Relaxed structures: LaOCl on SbI3

In the stack, the two sheets are strained by up to about 3% to share a cell.

The stack (Cl30I30La30O30Sb10), relaxed in r2SCAN+rVV10:
130
Lattice="12.7482 0 0 6.3741 18.757 0 0 0 26.4545" pbc="T T F"
I 8.527 2.445 6.999
I 4.211 2.467 6.993
I 12.736 2.553 6.987
I 2.165 6.22 6.994
I 10.581 6.215 7.004
I 6.376 6.308 6.996
I 4.215 9.957 7.003
I 8.537 9.961 7.008
I 12.745 10.062 6.998
I 10.588 13.708 7.003
I 14.913 13.713 7.006
I 6.383 13.807 6.994
I 8.534 17.461 6.997
I 16.966 17.453 6.999
I 12.752 17.557 6.989
Sb 8.504 0.008 8.769
Sb 2.141 3.747 8.762
Sb 10.625 3.749 8.782
Sb 4.236 7.505 8.775
Sb 8.504 7.498 8.79
Sb 10.615 11.254 8.784
Sb 14.883 11.256 8.786
Sb 8.499 15.004 8.776
Sb 16.986 15.014 8.784
Sb 10.62 18.749 8.762
I 6.381 1.184 10.548
I 2.162 1.309 10.522
I 4.199 5.028 10.538
I 12.726 4.952 10.543
I 14.892 8.786 10.544
I 10.603 16.317 10.528
I 10.585 1.295 10.56
I 8.533 5.045 10.566
I 6.368 8.697 10.594
I 10.582 8.802 10.579
I 12.761 12.448 10.57
I 16.97 12.54 10.571
I 8.534 12.558 10.581
I 6.382 16.221 10.561
I 14.926 16.287 10.564
Cl 12.433 8.295 14.046
Cl 7.316 10.796 14.05
Cl 17.522 18.295 14.049
Cl 2.221 0.778 14.098
Cl 6.037 2.067 14.08
Cl 9.873 3.3 14.055
Cl 13.719 4.54 14.084
Cl 4.789 5.81 14.084
Cl 8.597 7.054 14.056
Cl 3.508 9.557 14.07
Cl 11.136 12.045 14.065
Cl 14.959 13.31 14.055
Cl 6.042 14.539 14.066
Cl 9.86 15.791 14.092
Cl 13.676 17.056 14.059
La 8.597 0.796 15.496
La 12.419 2.045 15.499
La 3.499 3.298 15.502
La 7.324 4.551 15.497
La 11.144 5.798 15.495
La 14.974 7.049 15.496
La 6.049 8.299 15.491
La 9.869 9.548 15.49
La 13.696 10.8 15.493
La 4.772 12.048 15.492
La 8.595 13.299 15.493
La 12.421 14.547 15.498
La 16.245 15.799 15.492
La 7.32 17.048 15.498
La 11.147 18.299 15.501
O 6.686 0.17 16.748
O 10.508 1.42 16.748
O 9.235 5.172 16.749
O 13.058 6.424 16.746
O 4.135 7.673 16.75
O 7.96 8.924 16.748
O 11.783 10.172 16.745
O 15.607 11.426 16.748
O 6.684 12.673 16.747
O 14.333 15.177 16.748
O 18.156 16.425 16.748
O 0.307 0.169 16.759
O 4.136 1.42 16.762
O 1.584 2.671 16.752
O 7.961 2.671 16.758
O 5.411 3.923 16.753
O 11.782 3.921 16.758
O 2.861 5.173 16.761
O 6.687 6.424 16.761
O 10.509 7.672 16.756
O 14.333 8.924 16.756
O 5.409 10.174 16.759
O 9.232 11.423 16.757
O 13.059 12.674 16.757
O 10.508 13.923 16.752
O 16.881 13.925 16.758
O 7.957 15.175 16.761
O 11.785 16.425 16.761
O 9.234 17.676 16.753
O 15.608 17.677 16.755
La 2.222 0.795 18.012
La 6.047 2.046 18.012
La 9.871 3.296 18.013
La 13.696 4.549 18.011
La 4.773 5.799 18.013
La 8.597 7.05 18.012
La 12.422 8.299 18.01
La 3.498 9.549 18.01
La 7.321 10.799 18.011
La 11.145 12.047 18.011
La 14.972 13.301 18.012
La 6.047 14.548 18.011
La 9.871 15.799 18.012
La 13.696 17.051 18.012
La 17.52 18.3 18.013
Cl 12.42 2.044 19.448
Cl 7.324 4.546 19.45
Cl 13.697 10.799 19.449
Cl 8.593 0.794 19.451
Cl 3.497 3.296 19.45
Cl 11.147 5.798 19.451
Cl 14.969 7.046 19.451
Cl 6.048 8.299 19.452
Cl 9.872 9.55 19.451
Cl 4.767 12.053 19.45
Cl 8.598 13.297 19.452
Cl 12.422 14.55 19.452
Cl 16.243 15.802 19.45
Cl 7.321 17.051 19.452
Cl 11.146 18.303 19.451
